Relaxed structures from a DFT study of the Σ9 (114)[1-10] symmetric tilt grain boundary in CsCl-type NiAl

They can include metastable forms and reference structures, such as a clean host or a free molecule. Learned potentials proposed many of the starting structures, and made any amorphous part.

One form of the boundary (34 Al and 34 Ni atoms), relaxed in r2SCAN:
68
Lattice="4.05 0 0 0 8.5913 0 0 0 23.7131" pbc="T T T"
Al 1.012 3.577 0.34
Ni 3.037 7.856 0.391
Ni 1.012 1.213 0.966
Al 3.037 5.458 0.997
Ni 3.037 3.103 1.774
Al 1.012 7.422 1.792
Ni 1.012 4.985 2.286
Al 3.037 0.678 2.38
Ni 3.037 6.874 2.936
Al 1.012 2.63 3.067
Al 3.037 4.563 3.861
Ni 3.037 2.09 4.251
Ni 1.012 6.386 4.253
Al 1.012 0.267 4.643
Al 3.037 6.926 5.437
Ni 1.012 2.578 5.568
Al 1.012 4.974 6.124
Ni 3.037 0.69 6.218
Al 3.037 3.127 6.712
Ni 1.012 7.399 6.73
Al 1.012 1.162 7.507
Ni 3.037 5.509 7.538
Ni 1.012 3.56 8.113
Al 3.037 7.872 8.164
Ni 3.037 1.679 8.846
Al 1.012 5.976 8.82
Al 3.037 4.051 9.489
Ni 1.012 8.349 9.534
Al 1.012 2.148 10.18
Ni 3.037 6.443 10.18
Ni 1.012 4.538 10.827
Al 3.037 0.244 10.871
Ni 3.037 2.616 11.514
Al 1.012 6.911 11.541
Ni 1.012 0.735 12.247
Al 3.037 5.015 12.197
Ni 3.037 7.378 12.822
Al 1.012 3.133 12.853
Al 3.037 1.169 13.649
Ni 1.012 5.488 13.63
Ni 3.037 3.606 14.143
Al 1.012 7.913 14.236
Ni 1.012 1.718 14.792
Al 3.037 5.961 14.923
Al 1.012 4.028 15.718
Ni 3.037 2.205 16.109
Ni 1.012 6.501 16.108
Al 3.037 8.324 16.499
Al 1.012 1.666 17.294
Ni 3.037 6.013 17.425
Al 3.037 3.617 17.981
Ni 1.012 7.902 18.074
Ni 3.037 1.193 18.587
Al 1.012 5.465 18.568
Ni 1.012 3.083 19.395
Al 3.037 7.429 19.364
Al 1.012 0.719 20.02
Ni 3.037 5.031 19.97
Al 3.037 2.616 20.676
Ni 1.012 6.912 20.703
Al 1.012 4.54 21.346
Ni 3.037 0.243 21.39
Ni 1.012 2.148 22.037
Al 3.037 6.443 22.037
Ni 3.037 4.053 22.683
Al 1.012 8.347 22.728
Al 3.037 1.68 23.397
Ni 1.012 5.975 23.371

One form of the boundary (34 Al and 34 Ni atoms), relaxed in r2SCAN:
68
Lattice="4.05 0 0 0 8.5913 0 0 0 23.6268" pbc="T T T"
Al 0 4.068 0.235
Ni 2.025 8.35 0.245
Ni 0 1.659 0.921
Al 2.025 5.957 0.897
Ni 2.025 3.574 1.543
Al 0 7.877 1.614
Al 2.025 1.2 2.272
Ni 0 5.507 2.324
Al 0 3.06 2.913
Ni 2.025 7.376 2.881
Al 2.025 5.018 3.549
Ni 0 0.739 3.63
Ni 2.025 2.627 4.365
Al 0 6.831 4.555
Al 2.025 0.165 4.83
Ni 0 4.413 4.804
Ni 0 0.117 6.127
Al 2.025 4.46 6.1
Al 0 2.536 6.375
Ni 2.025 6.923 6.565
Ni 0 5.034 7.3
Al 2.025 0.722 7.382
Ni 2.025 3.08 8.05
Al 0 7.356 8.018
Ni 0 1.211 8.606
Al 2.025 5.495 8.658
Al 0 3.581 9.316
Ni 2.025 7.869 9.388
Al 2.025 1.662 10.033
Ni 0 5.955 10.009
Ni 2.025 4.054 10.685
Al 0 8.363 10.695
Ni 0 2.148 11.372
Al 2.025 6.443 11.372
Al 0 4.524 12.049
Ni 2.025 0.241 12.059
Al 2.025 2.634 12.711
Ni 0 6.932 12.734
Al 0 0.715 13.427
Ni 2.025 5.018 13.356
Ni 0 3.084 14.138
Al 2.025 7.392 14.086
Ni 2.025 1.216 14.694
Al 0 5.531 14.726
Al 2.025 3.574 15.362
Ni 0 7.853 15.444
Ni 2.025 5.964 16.179
Al 0 1.76 16.369
Ni 0 4.178 16.617
Al 2.025 8.427 16.644
Al 2.025 4.131 17.913
Ni 0 8.474 17.94
Al 0 6.055 18.188
Ni 2.025 1.669 18.378
Ni 0 3.557 19.113
Al 2.025 7.869 19.195
Al 0 1.236 19.831
Ni 2.025 5.511 19.863
Ni 0 7.38 20.419
Al 2.025 3.096 20.471
Al 0 5.01 21.13
Ni 2.025 0.722 21.201
Ni 0 2.637 21.823
Al 2.025 6.93 21.847
Al 0 0.228 22.508
Ni 2.025 4.537 22.498
Al 2.025 2.148 23.185
Ni 0 6.443 23.185

One form of the boundary (70 Al and 70 Ni atoms), relaxed in r2SCAN:
140
Lattice="8.0999 0 0 0 8.5913 0 0 0 24.3836" pbc="T T T"
Al 0.988 3.703 0.387
Al 5.074 3.656 0.373
Ni 3.029 7.988 0.381
Ni 7.088 7.987 0.397
Ni 5.075 1.258 0.981
Ni 1.002 1.351 1.047
Al 3.041 5.612 1.081
Al 7.075 5.623 1.088
Al 5.074 7.477 1.718
Ni 2.991 3.2 1.772
Ni 7.108 3.254 1.803
Al 0.999 7.557 1.758
Al 3.045 0.795 2.38
Al 7.09 0.852 2.403
Ni 5.064 5.067 2.382
Ni 0.994 5.163 2.36
Al 5.053 2.671 2.998
Ni 3.027 6.98 3.089
Al 0.986 2.796 3.198
Ni 7.112 7.116 3.192
Ni 5.104 0.274 3.722
Ni 0.998 0.453 3.754
Al 2.96 4.595 3.789
Al 7.15 4.684 3.88
Ni 3.053 2.17 4.36
Ni 7.018 2.284 4.419
Al 5.075 6.506 4.369
Al 1.006 6.613 4.428
Ni 5.024 4.066 4.949
Al 2.959 8.363 5.044
Al 7.324 0.083 5.409
Al 5.035 1.725 5.597
Ni 3.058 6.031 5.696
Ni 1.023 2.345 5.783
Ni 7.085 6.323 5.773
Ni 5.05 7.942 6.369
Al 0.911 4.93 6.495
Al 3.122 3.471 6.562
Ni 3.063 1.123 6.829
Al 5.111 5.47 6.831
Al 7.051 3.049 6.889
Ni 1.133 7.417 6.864
Al 0.891 1.056 7.798
Ni 7.112 5.221 8.041
Ni 3.012 5.34 8.037
Al 5.121 1.051 8.064
Al 7.018 7.654 8.194
Al 3.148 7.737 8.297
Ni 1.031 3.414 8.398
Ni 5.031 3.456 8.364
Ni 7.108 1.538 9.25
Ni 3.008 1.607 9.228
Al 1.005 5.876 9.156
Al 5.068 5.799 9.362
Ni 0.997 8.229 9.754
Al 3.041 3.926 9.893
Al 7.083 3.871 9.912
Ni 5.11 8.199 9.935
Al 1.013 2.031 10.542
Ni 7.112 6.318 10.514
Ni 3.014 6.389 10.485
Al 5.057 2.047 10.561
Al 3.025 0.145 11.169
Al 7.12 0.095 11.216
Ni 1.013 4.426 11.231
Ni 5.069 4.383 11.331
Ni 3.028 2.531 11.883
Ni 7.1 2.469 11.92
Al 1.013 6.809 11.879
Al 5.067 6.793 11.922
Ni 1.012 0.604 12.589
Ni 5.071 0.603 12.573
Al 3.026 4.936 12.565
Al 7.112 4.888 12.579
Ni 7.098 7.24 13.239
Ni 3.025 7.334 13.173
Al 1.025 2.968 13.279
Al 5.059 2.979 13.273
Al 7.101 1.034 13.95
Al 3.026 1.114 13.91
Ni 0.992 5.337 13.995
Ni 5.109 5.391 13.964
Ni 7.106 3.428 14.552
Ni 3.036 3.524 14.574
Al 1.01 7.739 14.595
Al 5.055 7.796 14.572
Al 3.047 5.921 15.19
Ni 5.073 1.612 15.281
Ni 0.988 1.475 15.384
Al 7.114 5.795 15.389
Ni 7.102 8.139 15.946
Ni 2.996 8.318 15.913
Al 5.14 3.996 15.981
Al 0.95 3.907 16.072
Al 7.094 1.978 16.62
Al 3.025 2.086 16.561
Ni 1.082 6.307 16.611
Ni 5.047 6.422 16.552
Ni 3.076 4.525 17.141
Al 5.141 0.228 17.236
Al 0.776 8.508 17.601
Al 3.065 6.866 17.788
Ni 5.042 2.56 17.887
Ni 1.015 2.268 17.965
Ni 7.077 6.246 17.974
Ni 3.05 0.649 18.561
Al 7.189 3.661 18.687
Al 4.978 5.121 18.754
Al 2.989 3.122 19.023
Ni 5.037 7.468 19.021
Ni 6.967 1.174 19.056
Al 1.049 5.542 19.081
Al 7.209 7.535 19.99
Ni 5.088 3.251 20.229
Ni 0.987 3.37 20.233
Al 2.978 7.54 20.255
Al 1.082 0.937 20.386
Al 4.952 0.854 20.489
Ni 3.069 5.135 20.556
Ni 7.069 5.177 20.59
Al 7.095 2.715 21.348
Ni 5.092 6.985 21.42
Ni 0.992 7.054 21.442
Al 3.032 2.793 21.554
Ni 7.103 0.362 21.945
Ni 2.99 0.393 22.127
Al 1.017 4.72 22.104
Al 5.059 4.665 22.085
Ni 5.086 2.203 22.677
Ni 0.988 2.274 22.705
Al 7.086 6.561 22.734
Al 3.043 6.544 22.753
Ni 7.086 4.165 23.423
Al 5.075 8.446 23.361
Al 0.98 8.497 23.408
Ni 3.031 4.208 23.523
Al 3.032 1.798 24.114
Al 7.087 1.782 24.071
Ni 1 6.122 24.112
Ni 5.072 6.06 24.075

The cleaved cell (34 Al and 34 Ni atoms), relaxed in r2SCAN:
68
Lattice="4.05 0 0 0 8.5913 0 0 0 36.6268" pbc="T T F"
Al 2.028 4.602 7.109
Ni 0.003 0.145 7.199
Al 0.003 2.565 7.657
Ni 2.028 6.894 7.801
Al 2.028 0.729 8.27
Ni 0.003 4.971 8.287
Ni 2.028 3.114 9.045
Al 0.003 7.34 9.052
Ni 0.003 1.192 9.729
Al 2.028 5.491 9.745
Al 0.003 3.591 10.377
Ni 2.028 7.889 10.41
Al 2.028 1.684 11.051
Ni 0.003 5.975 11.106
Ni 2.028 4.071 11.749
Al 0.003 8.363 11.745
Ni 0.003 2.153 12.425
Al 2.028 6.46 12.423
Ni 2.028 0.247 13.083
Al 0.003 4.526 13.104
Al 2.028 2.635 13.752
Ni 0.003 6.938 13.792
Ni 2.028 5.021 14.396
Al 0.003 0.715 14.459
Al 2.028 7.39 15.121
Ni 0.003 3.069 15.178
Ni 2.028 1.206 15.726
Al 0.003 5.525 15.769
Al 2.028 3.566 16.398
Ni 0.003 7.861 16.465
Ni 2.028 5.953 17.21
Al 0.003 1.749 17.402
Ni 0.003 4.165 17.655
Al 2.028 8.418 17.679
Al 2.028 4.123 18.948
Ni 0.003 8.461 18.972
Al 0.003 6.045 19.225
Ni 2.028 1.658 19.416
Ni 0.003 3.565 20.161
Al 2.028 7.861 20.228
Al 0.003 1.229 20.858
Ni 2.028 5.501 20.901
Ni 0.003 7.365 21.449
Al 2.028 3.094 21.506
Ni 2.028 0.725 22.231
Al 0.003 5.011 22.168
Ni 0.003 2.642 22.834
Al 2.028 6.931 22.875
Al 0.003 0.231 23.523
Ni 2.028 4.543 23.544
Al 2.028 2.164 24.204
Ni 0.003 6.449 24.202
Al 0.003 4.067 24.882
Ni 2.028 8.367 24.878
Ni 0.003 1.679 25.521
Al 2.028 5.979 25.576
Ni 2.028 3.594 26.217
Al 0.003 7.887 26.25
Al 2.028 1.195 26.882
Ni 0.003 5.488 26.898
Al 0.003 3.044 27.575
Ni 2.028 7.41 27.582
Ni 0.003 0.675 28.34
Al 2.028 5.025 28.357
Ni 2.028 2.598 28.826
Al 0.003 6.861 28.97
Ni 0.003 4.44 29.428
Al 2.028 0.307 29.518

The cleaved cell (34 Al and 34 Ni atoms), relaxed in r2SCAN:
68
Lattice="4.05 0 0 0 8.5913 0 0 0 36.6268" pbc="T T F"
Al 2.028 7.776 6.828
Ni 0.003 6.409 7.397
Al 2.028 4.757 7.969
Ni 0.003 0.087 8.086
Al 0.003 2.554 8.597
Ni 2.028 6.913 8.941
Al 2.028 0.753 9.27
Ni 0.003 4.927 9.306
Ni 2.028 3.132 9.91
Al 0.003 7.333 10.085
Ni 0.003 1.165 10.65
Al 2.028 5.428 10.786
Al 0.003 3.554 11.352
Ni 2.028 7.874 11.409
Al 2.028 1.679 12.004
Ni 0.003 5.939 12.127
Al 0.003 8.353 12.723
Ni 2.028 4.031 12.755
Ni 0.003 2.138 13.397
Al 2.028 6.435 13.424
Ni 2.028 0.235 14.047
Al 0.003 4.496 14.104
Al 2.028 2.607 14.741
Ni 0.003 6.911 14.766
Al 0.003 0.696 15.434
Ni 2.028 4.993 15.409
Al 2.028 7.373 16.102
Ni 0.003 3.055 16.173
Ni 2.028 1.18 16.705
Al 0.003 5.511 16.76
Al 2.028 3.532 17.398
Ni 0.003 7.845 17.446
Ni 2.028 5.932 18.193
Al 0.003 1.726 18.385
Ni 0.003 4.145 18.643
Al 2.028 8.398 18.659
Al 2.028 4.107 19.937
Ni 0.003 8.442 19.96
Al 0.003 6.029 20.206
Ni 2.028 1.643 20.396
Ni 0.003 3.558 21.151
Al 2.028 7.844 21.208
Al 0.003 1.225 21.838
Ni 2.028 5.485 21.883
Ni 0.003 7.355 22.441
Al 2.028 3.084 22.491
Al 0.003 4.993 23.149
Ni 2.028 0.724 23.186
Ni 0.003 2.625 23.841
Al 2.028 6.923 23.848
Al 0.003 0.227 24.495
Ni 2.028 4.532 24.528
Al 2.028 2.151 25.191
Ni 0.003 6.445 25.156
Ni 2.028 8.353 25.843
Al 0.003 4.061 25.879
Ni 0.003 1.673 26.511
Al 2.028 5.972 26.55
Ni 2.028 3.579 27.193
Al 0.003 7.87 27.178
Al 2.028 1.136 27.88
Ni 0.003 5.489 27.888
Ni 2.028 7.356 28.623
Al 0.003 3.11 28.657
Ni 0.003 0.686 29.129
Al 2.028 4.946 29.266
Ni 2.028 2.535 29.723
Al 0.003 6.988 29.798
